Relaxed point defects in GaAl3Sb4 (I-42m)

Each is one defect in a periodic cell, named by the atoms that it adds and removes. Nearby atoms may have rearranged, and its site needn't be the most stable one. Unless it was free, the lattice is the bulk crystal's, which may come from another functional.

One Sb vacancy (Al18Ga6Sb23, charge +3), relaxed in r2SCAN+rVV10:
47
Lattice="3.0773 -9.2319 -6.1275 3.0773 9.2319 -6.1275 9.2319 -3.0773 6.1275" pbc="T T T"
Al 6.175 -3.104 -9.229
Al 9.531 -0.29 -8.879
Al 5.872 3.367 -8.89
Sb 4.562 -4.592 -7.684
Sb 7.645 -1.57 -7.624
Sb 4.581 1.494 -7.636
Al 6.475 -5.849 -6.432
Ga 9.257 -3.079 -6.116
Ga 3.107 -3.016 -6.139
Al 6.169 0.028 -6.092
Al 12.288 -0.019 -6.108
Ga 9.222 3.062 -6.065
Al 6.129 6.128 -6.095
Sb 13.822 -4.627 -4.554
Sb 4.613 -1.526 -4.6
Sb 10.741 -1.526 -4.592
Sb 7.706 1.543 -4.571
Sb 4.603 4.571 -4.601
Sb 7.729 -4.588 -4.527
Al 9.292 -6.174 -3.081
Al 12.267 -3.058 -3.085
Al 6.138 -3.035 -3.073
Al 3.059 0.019 -3.113
Al 6.166 3.078 -3.064
Al 12.298 3.051 -3.095
Al 9.211 6.124 -3.089
Al 9.229 0.005 -3.045
Sb 10.739 -10.727 -1.581
Sb 1.584 -1.573 -1.576
Sb 7.715 -7.618 -1.502
Sb 4.681 -4.6 -1.489
Sb 10.781 -4.621 -1.537
Sb 7.689 -1.539 -1.537
Sb 4.645 1.467 -1.545
Sb 10.786 1.532 -1.536
Sb 7.68 4.623 -1.522
Ga 11.996 5.84 -0.328
Al 9.219 -3.094 -0.029
Ga 6.221 0.007 -0.005
Ga 12.282 0.005 0
Al 9.23 3.064 -0.028
Sb 10.801 -7.673 1.452
Sb 7.696 -4.622 1.522
Sb 10.767 -1.553 1.489
Sb 4.642 -1.524 1.465
Sb 7.712 1.526 1.521
Al 9.26 -0.026 3.008

One Sb vacancy (Al18Ga6Sb23, charge -3), loosely relaxed in r2SCAN+rVV10:
47
Lattice="3.0773 -9.2319 -6.1275 3.0773 9.2319 -6.1275 9.2319 -3.0773 6.1275" pbc="T T T"
Al 6.342 2.849 -9.159
Al 6.155 -3.117 -9.059
Sb 7.754 -1.312 -7.928
Sb 4.569 1.546 -7.622
Sb 4.71 -4.778 -7.507
Ga 9.164 -2.936 -6.268
Al 6.168 -0.068 -6.191
Ga 3.142 -3.178 -6.078
Ga 3.067 3.082 -6.083
Al 6.213 -6.429 -5.867
Ga 3.352 -9.181 -5.805
Sb 7.779 -4.583 -4.662
Sb 10.789 -1.536 -4.654
Sb 13.872 -4.68 -4.571
Sb 4.656 -1.584 -4.574
Sb 7.728 1.517 -4.644
Sb 4.617 4.62 -4.565
Al 4.968 -7.99 -4.184
Al 6.2 -3.154 -3.054
Al 12.321 -3.11 -3.081
Al 9.248 -0.028 -3.084
Al 6.186 3.041 -3.089
Al 9.222 -6.177 -3.032
Al 3.126 -0.046 -3.011
Sb 7.495 -7.777 -1.781
Sb 10.835 -4.69 -1.498
Sb 4.629 -4.639 -1.48
Sb 1.552 -1.563 -1.481
Sb 7.749 -1.594 -1.518
Sb 4.705 1.496 -1.504
Sb 10.763 1.531 -1.516
Sb 7.675 4.648 -1.545
Sb 10.844 -10.863 -1.412
Al 9.193 -9.174 -0.135
Ga 6.261 -6.194 -0.057
Al 9.294 -3.131 0.031
Ga 6.167 -0.123 0.044
Al 9.202 3.08 0.023
Al 3.161 -3.045 0.06
Sb 10.839 -7.817 1.555
Sb 7.715 -4.645 1.567
Sb 10.801 -1.557 1.592
Sb 7.702 1.487 1.564
Sb 4.469 -1.345 1.653
Al 6.135 -2.999 3.045
Al 9.306 -6.202 3.082
Al 9.241 -0.042 3.157

One Sb vacancy (Al18Ga6Sb23, charge +1), relaxed in r2SCAN+rVV10:
47
Lattice="3.0773 -9.2319 -6.1275 3.0773 9.2319 -6.1275 9.2319 -3.0773 6.1275" pbc="T T T"
Al 6.197 -3.166 -9.077
Sb 7.73 -1.387 -7.807
Sb 4.705 1.569 -7.747
Sb 4.678 -4.753 -7.466
Ga 9.193 -3.027 -6.232
Al 6.17 0.008 -6.152
Al 12.265 -0.013 -6.165
Ga 3.137 3.095 -6.182
Ga 3.119 -3.072 -6.138
Ga 9.222 3.076 -6.104
Al 6.157 6.133 -6.11
Al 5.98 -6.441 -5.663
Sb 7.683 -4.603 -4.615
Sb 10.731 -1.555 -4.63
Sb 4.638 -1.532 -4.596
Sb 7.664 1.556 -4.562
Sb 4.616 4.592 -4.584
Sb 13.833 -4.702 -4.497
Al 6.031 -8.864 -3.333
Al 3.252 -6.181 -3.17
Al 9.265 -6.083 -3.054
Al 6.203 -3.045 -3.058
Al 12.315 -3.033 -3.079
Al 9.231 0.008 -3.075
Al 3.133 0.05 -3.063
Al 12.319 3.03 -3.093
Al 9.178 6.169 -3.088
Al 6.093 3.055 -2.99
Sb 10.767 -10.748 -1.581
Sb 7.663 -7.637 -1.576
Sb 1.596 -1.578 -1.591
Sb 4.663 -4.617 -1.548
Sb 10.832 -4.592 -1.517
Sb 7.723 -1.519 -1.511
Sb 10.785 1.529 -1.537
Sb 7.68 4.621 -1.532
Sb 4.544 1.546 -1.366
Ga 12.026 5.82 -0.258
Al 9.264 -3.069 0.008
Ga 6.186 -0.006 0.007
Al 9.209 3.049 -0.003
Sb 10.835 -7.74 1.459
Sb 7.694 -4.611 1.519
Sb 10.843 -1.518 1.496
Sb 4.554 -1.442 1.512
Sb 7.696 1.53 1.576
Al 9.327 0.019 3.065

One Sb vacancy (Al18Ga6Sb23, charge -1), loosely relaxed in r2SCAN+rVV10:
47
Lattice="3.0773 -9.2319 -6.1275 3.0773 9.2319 -6.1275 9.2319 -3.0773 6.1275" pbc="T T T"
Ga 6.382 0.237 -11.638
Al 6.134 -3.167 -9.09
Sb 7.736 -1.36 -7.902
Sb 4.719 1.557 -7.842
Sb 4.685 -4.782 -7.431
Ga 9.236 -2.963 -6.276
Al 6.151 -0.007 -6.212
Ga 3.145 3.063 -6.213
Ga 3.105 -3.089 -6.114
Al 6.023 -6.43 -5.531
Sb 7.743 -4.521 -4.656
Sb 10.785 -1.526 -4.665
Sb 13.835 -4.723 -4.553
Sb 4.62 -1.517 -4.588
Sb 7.655 1.538 -4.604
Sb 4.608 4.589 -4.61
Al 5.846 -8.735 -3.645
Al 3.375 -6.478 -3.526
Al 9.228 -6.089 -3.058
Al 6.178 -3.075 -3.063
Al 12.312 -3.115 -3.104
Al 9.23 -0.01 -3.108
Al 3.077 0.007 -2.994
Al 6.088 3.044 -3.016
Al 9.231 6.19 -3.018
Sb 7.568 -7.692 -1.696
Sb 4.574 -4.74 -1.701
Sb 10.798 -4.608 -1.504
Sb 7.704 -1.527 -1.519
Sb 10.767 1.518 -1.548
Sb 7.681 4.601 -1.539
Sb 10.875 -10.869 -1.416
Sb 1.473 -1.435 -1.406
Sb 4.531 1.564 -1.36
Al 9.217 -9.208 -0.138
Ga 6.121 -6.165 -0.055
Al 3.064 -3.119 -0.084
Al 9.249 -3.069 0.027
Ga 6.148 -0.021 0.023
Al 9.204 3.03 0.035
Sb 10.821 -7.75 1.484
Sb 7.662 -4.632 1.505
Sb 4.524 -1.489 1.506
Sb 10.837 -1.516 1.517
Sb 7.677 1.495 1.603
Al 9.266 -6.131 3.118
Al 9.274 -0.034 3.147

One Sb vacancy (Al18Ga6Sb23, charge -2, atomic moments summing to 0.4 μB), loosely relaxed in r2SCAN+rVV10:
47
Lattice="3.0773 -9.2319 -6.1275 3.0773 9.2319 -6.1275 9.2319 -3.0773 6.1275" pbc="T T T"
Ga 6.481 0.056 -11.816
Al 6.139 -3.143 -9.07
Sb 7.73 -1.313 -7.941
Sb 4.615 1.544 -7.697
Sb 4.704 -4.793 -7.471
Ga 9.202 -2.925 -6.293
Al 6.16 -0.043 -6.196
Ga 3.125 -3.153 -6.098
Ga 3.084 3.076 -6.126
Al 6.171 -6.426 -5.754
Sb 7.772 -4.541 -4.667
Sb 10.78 -1.524 -4.657
Sb 13.859 -4.7 -4.563
Sb 4.641 -1.564 -4.591
Sb 7.697 1.526 -4.627
Sb 4.608 4.612 -4.589
Al 5.299 -8.305 -3.967
Al 3.331 -6.412 -3.148
Al 9.216 -6.144 -3.05
Al 6.192 -3.115 -3.062
Al 12.309 -3.116 -3.096
Al 9.229 -0.02 -3.083
Al 6.152 3.055 -3.07
Al 3.115 -0.025 -3.019
Sb 7.491 -7.75 -1.782
Sb 4.629 -4.661 -1.537
Sb 10.814 -4.666 -1.504
Sb 7.719 -1.569 -1.505
Sb 1.533 -1.535 -1.492
Sb 4.649 1.524 -1.466
Sb 10.765 1.527 -1.53
Sb 7.682 4.639 -1.548
Sb 10.883 -10.873 -1.377
Al 9.195 -9.187 -0.147
Ga 6.218 -6.193 -0.048
Al 3.115 -3.06 0.009
Al 9.273 -3.112 0.029
Ga 6.147 -0.071 0.045
Al 9.204 3.063 0.023
Sb 10.846 -7.815 1.526
Sb 7.686 -4.63 1.548
Sb 10.808 -1.545 1.564
Sb 4.441 -1.357 1.612
Sb 7.694 1.492 1.579
Al 9.291 -6.191 3.077
Al 6.141 -2.985 3.09
Al 9.25 -0.043 3.159

One Sb vacancy (Al18Ga6Sb23, charge -4, atomic moments summing to 0.4 μB), loosely relaxed in r2SCAN+rVV10:
47
Lattice="3.0773 -9.2319 -6.1275 3.0773 9.2319 -6.1275 9.2319 -3.0773 6.1275" pbc="T T T"
Al 6.166 -3.078 -9.074
Sb 7.822 -1.304 -7.955
Sb 4.604 1.564 -7.654
Sb 4.715 -4.745 -7.529
Ga 9.12 -2.978 -6.254
Al 6.202 -0.064 -6.231
Ga 3.141 -3.162 -6.086
Ga 3.085 3.068 -6.093
Ga 3.344 -9.072 -5.807
Al 6.098 -6.445 -5.82
Sb 10.787 -1.559 -4.659
Sb 13.883 -4.655 -4.593
Sb 7.752 -4.641 -4.632
Sb 4.681 -1.572 -4.592
Sb 7.721 1.516 -4.634
Sb 4.62 4.619 -4.561
Al 4.965 -8.052 -4.118
Al 3.283 -6.362 -3.134
Al 12.33 -3.103 -3.083
Al 9.26 -0.036 -3.091
Al 6.174 3.034 -3.063
Al 9.2 -6.212 -3.003
Al 6.202 -3.161 -3.049
Al 3.139 -0.054 -3.007
Sb 7.487 -7.829 -1.752
Sb 10.833 -4.683 -1.509
Sb 4.613 -4.646 -1.494
Sb 7.744 -1.584 -1.516
Sb 1.547 -1.537 -1.454
Sb 4.668 1.511 -1.469
Sb 10.772 1.527 -1.516
Sb 7.687 4.638 -1.541
Sb 10.824 -10.85 -1.437
Al 9.195 -9.163 -0.118
Ga 6.253 -6.205 -0.068
Al 9.295 -3.128 0.027
Al 9.207 3.081 0.024
Al 3.17 -3.04 0.068
Ga 6.147 -0.123 0.058
Sb 10.831 -7.786 1.56
Sb 7.726 -4.662 1.553
Sb 10.808 -1.56 1.593
Sb 7.699 1.489 1.561
Sb 4.496 -1.384 1.689
Al 6.152 -3.024 3.019
Al 9.319 -6.183 3.092
Al 9.241 -0.029 3.151

One Ga vacancy (Al18Ga5Sb24, charge -3), relaxed in r2SCAN+rVV10:
47
Lattice="3.0773 -9.2319 -6.1275 3.0773 9.2319 -6.1275 9.2319 -3.0773 6.1275" pbc="T T T"
Al 6.047 -3.037 -9.255
Sb 4.62 -4.651 -7.663
Sb 7.702 -1.552 -7.712
Sb 4.609 1.545 -7.696
Al 6.165 -0.005 -6.168
Ga 3.087 -3.121 -6.128
Ga 9.247 -3.055 -6.148
Ga 3.081 3.063 -6.118
Al 6.085 -6.225 -6.039
Sb 4.444 -7.875 -4.778
Sb 14.014 -4.457 -4.761
Sb 7.708 -4.611 -4.619
Sb 4.62 -1.539 -4.608
Sb 10.803 -1.539 -4.602
Sb 7.701 1.55 -4.597
Sb 4.609 4.636 -4.6
Al 6.093 -9.139 -3.147
Al 3.179 -6.226 -3.146
Al 9.229 -6.163 -3.059
Al 12.372 -3.176 -3.134
Al 6.161 -3.089 -3.067
Al 9.264 0.005 -3.059
Al 6.143 3.092 -3.05
Al 3.02 -0.106 -3
Sb 7.676 -7.7 -1.52
Sb 4.618 -4.636 -1.524
Sb 10.782 -4.618 -1.518
Sb 7.69 -1.526 -1.517
Sb 4.588 1.531 -1.531
Sb 10.791 1.566 -1.514
Sb 7.723 4.635 -1.535
Sb 10.913 -10.928 -1.365
Sb 1.393 -1.39 -1.363
Al 9.299 -9.279 -0.095
Al 3.023 -3.029 -0.099
Ga 6.188 -6.127 0.013
Al 9.235 -3.083 0.032
Ga 6.119 0.004 0.015
Al 9.289 3.144 0.087
Sb 10.774 -7.721 1.539
Sb 4.577 -1.547 1.526
Sb 7.695 1.534 1.52
Sb 7.695 -4.614 1.597
Sb 10.774 -1.534 1.579
Al 9.352 -6.106 3.128
Al 6.201 -2.956 3.116
Al 9.125 -0.061 3.136

One Ga vacancy (Al18Ga5Sb24, charge -2, atomic moments summing to 0.5 μB), relaxed in r2SCAN+rVV10:
47
Lattice="3.0773 -9.2319 -6.1275 3.0773 9.2319 -6.1275 9.2319 -3.0773 6.1275" pbc="T T T"
Al 6.045 -3.017 -9.261
Sb 4.635 -4.631 -7.659
Sb 7.697 -1.551 -7.71
Sb 4.615 1.537 -7.703
Al 6.157 -0.008 -6.161
Ga 3.087 -3.114 -6.126
Ga 9.236 -3.058 -6.144
Ga 3.095 3.067 -6.144
Al 6.097 -6.214 -6.033
Sb 4.447 -7.865 -4.791
Sb 14.017 -4.437 -4.791
Sb 7.711 -4.611 -4.61
Sb 10.792 -1.559 -4.586
Sb 4.619 -1.549 -4.604
Sb 7.694 1.544 -4.596
Sb 4.593 4.634 -4.596
Al 6.083 -9.133 -3.129
Al 3.187 -6.23 -3.127
Al 12.378 -3.187 -3.129
Al 6.16 -3.089 -3.058
Al 9.256 0.006 -3.057
Al 6.142 3.089 -3.052
Al 9.234 -6.162 -3.046
Al 3.037 -0.07 -3.022
Sb 7.695 -7.719 -1.517
Sb 4.606 -4.622 -1.515
Sb 10.787 -4.619 -1.515
Sb 7.689 -1.524 -1.518
Sb 4.592 1.54 -1.526
Sb 10.779 1.561 -1.513
Sb 7.707 4.615 -1.516
Sb 10.89 -10.902 -1.442
Sb 1.395 -1.388 -1.419
Al 9.302 -9.288 -0.016
Ga 6.173 -6.149 0.015
Al 9.237 -3.08 0.021
Al 3.012 -3.015 -0.041
Ga 6.124 0.003 0.013
Al 9.291 3.132 0.104
Sb 4.583 -1.524 1.545
Sb 10.792 -1.528 1.546
Sb 7.685 1.526 1.53
Sb 10.799 -7.714 1.559
Sb 7.692 -4.628 1.564
Al 9.308 -6.12 3.113
Al 6.178 -3.027 3.1
Al 9.191 -0.041 3.111

One Al vacancy (Al17Ga6Sb24, charge -3), relaxed in r2SCAN+rVV10:
47
Lattice="3.0773 -9.2319 -6.1275 3.0773 9.2319 -6.1275 9.2319 -3.0773 6.1275" pbc="T T T"
Al 6.155 -3.092 -9.191
Sb 4.781 1.718 -7.845
Sb 7.699 -1.519 -7.668
Sb 4.606 -4.605 -7.61
Al 6.056 0.051 -6.208
Ga 3.148 2.979 -6.206
Ga 3.207 -9.181 -6.055
Ga 9.217 -3.057 -6.114
Al 6.082 -6.245 -6.048
Sb 7.663 -4.602 -4.596
Sb 13.864 -4.576 -4.586
Sb 4.619 -1.564 -4.614
Sb 10.8 -1.534 -4.599
Sb 7.694 1.544 -4.649
Sb 4.61 4.613 -4.638
Sb 4.452 -7.547 -4.402
Al 6.114 -9.182 -3.158
Al 3.075 -0.033 -3.068
Al 9.238 0.021 -3.088
Al 6.152 3.071 -3.095
Al 9.199 -6.146 -3.049
Al 6.076 -3.134 -2.985
Al 12.368 -3.014 -2.977
Sb 4.447 -4.811 -1.733
Sb 7.687 -1.529 -1.551
Sb 10.786 -10.773 -1.459
Sb 7.658 -7.701 -1.522
Sb 10.778 -4.615 -1.532
Sb 1.526 -1.567 -1.528
Sb 4.61 1.541 -1.525
Sb 10.806 1.535 -1.533
Sb 7.682 4.627 -1.526
Ga 6.086 -6.057 -0.089
Al 3.17 -3.153 -0.101
Al 9.223 -3.078 0.006
Ga 6.153 -0.01 0
Al 9.259 3.084 0.001
Al 9.29 -9.118 0.064
Ga 12.204 -6.208 0.08
Sb 7.674 -4.632 1.534
Sb 4.616 -1.558 1.525
Sb 10.778 -1.522 1.536
Sb 7.688 1.541 1.541
Sb 10.938 -7.844 1.712
Al 9.289 -6.207 2.969
Al 6.183 -3.056 3.08
Al 9.233 -0.005 3.098

One Al vacancy (Al17Ga6Sb24, charge -2, atomic moments summing to 0.5 μB), relaxed in r2SCAN+rVV10:
47
Lattice="3.0773 -9.2319 -6.1275 3.0773 9.2319 -6.1275 9.2319 -3.0773 6.1275" pbc="T T T"
Al 6.166 -3.086 -9.212
Sb 4.777 1.738 -7.868
Sb 7.684 -1.52 -7.661
Sb 4.621 -4.599 -7.637
Al 6.051 0.067 -6.212
Ga 3.149 2.97 -6.196
Ga 3.167 -9.187 -6.067
Al 6.105 -6.213 -6.072
Ga 9.217 -3.062 -6.115
Sb 7.668 -4.592 -4.59
Sb 13.855 -4.577 -4.588
Sb 4.63 -1.553 -4.61
Sb 10.785 -1.555 -4.584
Sb 7.689 1.541 -4.65
Sb 4.615 4.603 -4.644
Sb 4.455 -7.537 -4.459
Al 6.099 -9.17 -3.105
Al 9.204 -6.149 -3.052
Al 3.077 -0.028 -3.065
Al 9.233 0.018 -3.083
Al 6.148 3.069 -3.09
Al 6.089 -3.124 -2.976
Al 12.37 -3.026 -2.96
Sb 4.453 -4.802 -1.741
Sb 10.783 -10.785 -1.494
Sb 7.659 -7.681 -1.508
Sb 10.77 -4.625 -1.524
Sb 1.548 -1.557 -1.507
Sb 7.692 -1.528 -1.539
Sb 4.617 1.531 -1.523
Sb 10.798 1.518 -1.517
Sb 7.676 4.624 -1.529
Ga 6.079 -6.056 -0.07
Al 3.176 -3.158 -0.082
Al 9.267 -9.186 0.047
Al 9.229 -3.08 0.018
Ga 6.156 -0.006 0.011
Al 9.252 3.089 0.003
Ga 12.257 -6.197 0.058
Sb 7.691 -4.652 1.536
Sb 4.603 -1.538 1.528
Sb 10.782 -1.523 1.539
Sb 7.692 1.544 1.54
Sb 10.911 -7.826 1.641
Al 9.292 -6.212 3.045
Al 6.168 -3.069 3.076
Al 9.236 -0.001 3.088

One interstitial Sb atom (Al18Ga6Sb25, charge +1), loosely relaxed in r2SCAN+rVV10:
49
Lattice="3.0773 -9.2319 -6.1275 3.0773 9.2319 -6.1275 9.2319 -3.0773 6.1275" pbc="T T T"
Sb 5.69 1.226 -11.016
Al 6.182 -3.097 -9.2
Sb 7.709 -1.513 -7.677
Sb 4.667 1.58 -7.651
Sb 4.623 -4.59 -7.639
Al 6.321 -6.018 -6.193
Ga 9.3 -3.005 -6.156
Ga 3.13 -3.012 -6.129
Al 6.209 0.034 -6.123
Ga 3.082 3.075 -6.138
Al 6.152 6.186 -5.989
Sb 13.659 -4.905 -4.63
Sb 7.822 -4.517 -4.6
Sb 4.682 -1.522 -4.601
Sb 10.831 -1.5 -4.629
Sb 7.754 1.567 -4.596
Sb 4.601 4.575 -4.589
Sb 5.144 -7.168 -4.134
Al 9.286 -6.121 -3.058
Al 6.21 -3.056 -3.056
Al 12.382 -3.052 -3.119
Al 3.143 0.034 -3.102
Al 9.275 -0.002 -3.09
Al 6.166 3.053 -3.08
Al 9.163 6.08 -3.122
Al 6.287 -9.197 -2.918
Al 3.179 -5.9 -2.841
Sb 10.744 -10.811 -1.668
Sb 1.699 -1.653 -1.632
Sb 10.808 1.518 -1.554
Sb 10.843 -4.579 -1.542
Sb 7.736 -1.514 -1.535
Sb 4.661 1.516 -1.519
Sb 7.662 4.595 -1.528
Sb 7.826 -7.63 -1.43
Sb 4.738 -4.452 -1.325
Ga 11.974 5.495 -0.454
Al 9.073 2.874 -0.077
Al 9.38 -9.224 0.043
Ga 6.233 -6.134 0.047
Al 9.262 -3.074 -0.02
Ga 6.151 -0.063 -0.005
Sb 10.883 -7.631 1.546
Sb 10.813 -1.543 1.51
Sb 7.743 -4.597 1.553
Sb 4.599 -1.48 1.579
Sb 7.619 1.426 1.58
Al 9.264 -6.173 3.035
Al 9.311 -0.011 3.047

One interstitial Sb atom (Al18Ga6Sb25, charge -1), relaxed in r2SCAN+rVV10:
49
Lattice="3.0773 -9.2319 -6.1275 3.0773 9.2319 -6.1275 9.2319 -3.0773 6.1275" pbc="T T T"
Al 6.263 -3.185 -9.084
Sb 4.606 1.567 -7.754
Sb 4.671 -4.648 -7.597
Sb 7.732 -1.516 -7.643
Sb 13.39 -2.559 -6.706
Al 6.137 0.035 -6.193
Al 6.193 -6.211 -6.11
Ga 9.234 -3.066 -6.131
Ga 3.375 9.01 -5.913
Sb 4.619 -1.539 -4.663
Sb 4.57 4.609 -4.702
Sb 7.717 -4.62 -4.604
Sb 10.688 -1.476 -4.575
Sb 7.646 1.587 -4.642
Sb 4.721 -7.723 -4.514
Sb 13.931 -4.782 -4.451
Al 12.321 -3.065 -3.167
Al 9.275 -6.19 -3.103
Al 3.092 -6.149 -3.135
Al 6.142 -3.079 -3.109
Al 3.08 -0.002 -3.137
Al 9.115 0.028 -3.075
Al 6.049 3.068 -3.146
Al 6.252 -9.23 -3.005
Sb 10.264 -9.769 -2.564
Sb 1.515 -1.57 -1.674
Sb 7.561 4.693 -1.716
Sb 4.574 -4.589 -1.582
Sb 10.792 -4.595 -1.59
Sb 4.594 1.513 -1.581
Sb 10.74 1.58 -1.633
Sb 7.685 -7.614 -1.454
Sb 7.625 -1.525 -1.533
Al 9.301 3.341 -0.228
Ga 12.312 -6.136 -0.071
Al 3 -3.059 -0.126
Al 9.212 -3.074 -0.066
Ga 12.288 0.028 -0.139
Al 9.266 -9.282 -0.047
Ga 6.083 -6.083 -0.048
Ga 6.134 0.031 0.003
Sb 7.773 1.754 1.268
Sb 10.807 -7.702 1.438
Sb 4.508 -1.54 1.413
Sb 10.829 -1.538 1.41
Sb 7.651 -4.569 1.48
Al 9.476 0.263 2.765
Al 9.198 -6.175 2.919
Al 6.151 -2.974 2.99

One interstitial Sb atom (Al18Ga6Sb25, charge -3), loosely relaxed in r2SCAN+rVV10:
49
Lattice="3.0773 -9.2319 -6.1275 3.0773 9.2319 -6.1275 9.2319 -3.0773 6.1275" pbc="T T T"
Al 6.175 -3.098 -9.19
Al 9.217 -0.007 -9.159
Al 6.143 3.06 -9.197
Sb 4.596 -4.694 -7.783
Sb 4.545 1.524 -7.711
Sb 7.653 -1.519 -7.624
Al 6.077 0.037 -6.171
Al 6.086 -6.147 -6.15
Ga 9.168 -3.017 -6.072
Ga 9.21 3.111 -5.993
Al 6.192 6.024 -6
Ga 3.295 2.703 -5.709
Sb 4.585 -1.641 -4.724
Sb 4.587 -7.736 -4.595
Sb 13.856 -4.658 -4.611
Sb 7.606 -4.59 -4.587
Sb 7.593 1.526 -4.593
Sb 10.732 -1.479 -4.541
Sb 10.599 -7.565 -4.365
Sb 4.699 4.515 -4.429
Al 6.012 -3.093 -3.098
Al 12.242 -3.136 -3.107
Al 9.217 0.11 -2.967
Al 9.262 6.091 -3.002
Al 9.05 -6.045 -2.943
Al 6.243 3.045 -2.892
Al 3.462 -0.379 -2.712
Sb 10.432 2.414 -2.352
Sb 10.819 -10.701 -1.616
Sb 7.456 -1.445 -1.633
Sb 4.601 -4.68 -1.498
Sb 10.628 -4.478 -1.468
Sb 7.61 -7.679 -1.425
Sb 4.676 1.534 -1.38
Sb 7.685 4.655 -1.351
Sb 1.613 -1.655 -1.349
Ga 12.273 -6.162 -0.222
Sb 10.131 0.362 -0.15
Al 9.239 -9.261 -0.023
Al 9.293 -2.595 -0.022
Al 9.224 2.947 0.058
Ga 6.167 0.048 0.163
Sb 10.864 -7.704 1.426
Sb 7.789 -4.389 1.375
Sb 4.627 -1.572 1.618
Sb 11.074 -2.01 1.956
Al 9.354 -0.074 2.725
Al 9.547 -5.875 2.764
Ga 9.186 -3.076 6.069

One interstitial Sb atom (Al18Ga6Sb25, charge -4, atomic moments summing to 0.3 μB), loosely relaxed in r2SCAN+rVV10:
49
Lattice="3.0773 -9.2319 -6.1275 3.0773 9.2319 -6.1275 9.2319 -3.0773 6.1275" pbc="T T T"
Al 6.166 -3.1 -9.198
Al 9.226 -0.005 -9.165
Al 6.119 3.062 -9.202
Sb 4.579 -4.709 -7.812
Sb 4.544 1.519 -7.727
Sb 7.674 -1.534 -7.637
Al 6.086 -6.146 -6.174
Al 6.114 0.056 -6.199
Ga 9.184 -3.032 -6.066
Al 12.304 -0.026 -6.106
Ga 9.237 3.149 -5.995
Al 6.17 6.005 -5.994
Ga 3.252 2.556 -5.638
Sb 4.595 -1.625 -4.775
Sb 4.592 -7.719 -4.59
Sb 13.826 -4.668 -4.607
Sb 7.605 -4.605 -4.587
Sb 7.628 1.548 -4.597
Sb 10.71 -1.476 -4.506
Sb 4.647 4.495 -4.467
Sb 10.626 -7.561 -4.378
Al 12.235 -3.151 -3.098
Al 5.981 -3.101 -3.131
Al 9.262 6.125 -2.988
Al 9.067 -6.051 -2.938
Al 9.229 0.142 -2.92
Al 6.242 3.082 -2.925
Al 3.545 -0.396 -2.688
Sb 10.545 2.392 -2.338
Sb 7.404 -1.432 -1.694
Sb 10.807 -10.68 -1.584
Sb 4.587 -4.68 -1.506
Sb 7.614 -7.679 -1.418
Sb 10.6 -4.448 -1.447
Sb 4.701 1.568 -1.393
Sb 7.71 4.646 -1.359
Sb 1.65 -1.618 -1.319
Ga 12.257 -6.16 -0.243
Sb 10.088 0.252 -0.133
Al 9.249 -2.497 -0.025
Al 9.262 2.898 0.007
Ga 12.251 6.157 -0.034
Ga 6.17 0.053 0.154
Sb 10.851 -7.669 1.447
Sb 7.785 -4.32 1.372
Sb 4.626 -1.569 1.607
Sb 11.013 -2.145 2.054
Al 9.582 -5.759 2.749
Al 9.345 -0.132 2.697

One interstitial Al atom (Al19Ga6Sb24, charge +3), relaxed in r2SCAN+rVV10:
49
Lattice="3.0773 -9.2319 -6.1275 3.0773 9.2319 -6.1275 9.2319 -3.0773 6.1275" pbc="T T T"
Al 6.222 -3.073 -9.203
Al 6.151 3.088 -9.179
Sb 7.706 -1.527 -7.656
Sb 4.63 1.538 -7.657
Sb 4.642 -4.652 -7.607
Ga 9.251 -3.068 -6.178
Ga 3.098 3.072 -6.167
Al 6.272 -6.265 -6.058
Al 6.175 0.012 -6.138
Al 12.31 -0.018 -6.125
Al 6.178 6.122 -6.125
Ga 3.091 -3.102 -6.012
Sb 13.892 -4.556 -4.656
Sb 4.608 -7.695 -4.572
Sb 7.725 -4.579 -4.631
Sb 4.653 -1.534 -4.604
Sb 10.734 -1.542 -4.623
Sb 7.707 1.559 -4.621
Sb 4.601 4.588 -4.623
Al 6.176 -9.24 -3.078
Al 9.169 -6.177 -3.076
Al 12.365 -6.193 -3.124
Al 6.141 -3.113 -3.074
Al 12.311 -3 -3.089
Al 3.095 -0.029 -3.076
Al 9.233 0.029 -3.099
Al 6.175 3.084 -3.099
Al 12.305 3.067 -3.075
Sb 1.576 -1.589 -1.556
Sb 7.738 -1.571 -1.592
Sb 4.661 1.515 -1.57
Sb 7.683 4.627 -1.555
Sb 10.755 -10.797 -1.53
Sb 7.694 -7.72 -1.52
Sb 4.634 -4.64 -1.528
Sb 10.795 -4.637 -1.526
Sb 10.795 1.509 -1.543
Ga 0.168 0.091 -0.151
Ga 6.073 -0.174 -0.131
Al 9.239 3.075 -0.092
Ga 6.157 -6.178 -0.035
Al 9.184 -3.029 0.072
Sb 10.755 -7.72 1.544
Sb 7.693 -4.67 1.498
Sb 10.837 -1.534 1.512
Sb 7.657 1.484 1.483
Sb 4.63 -1.57 1.553
Al 6.19 -3.121 3.035
Al 9.241 -0.083 3.056
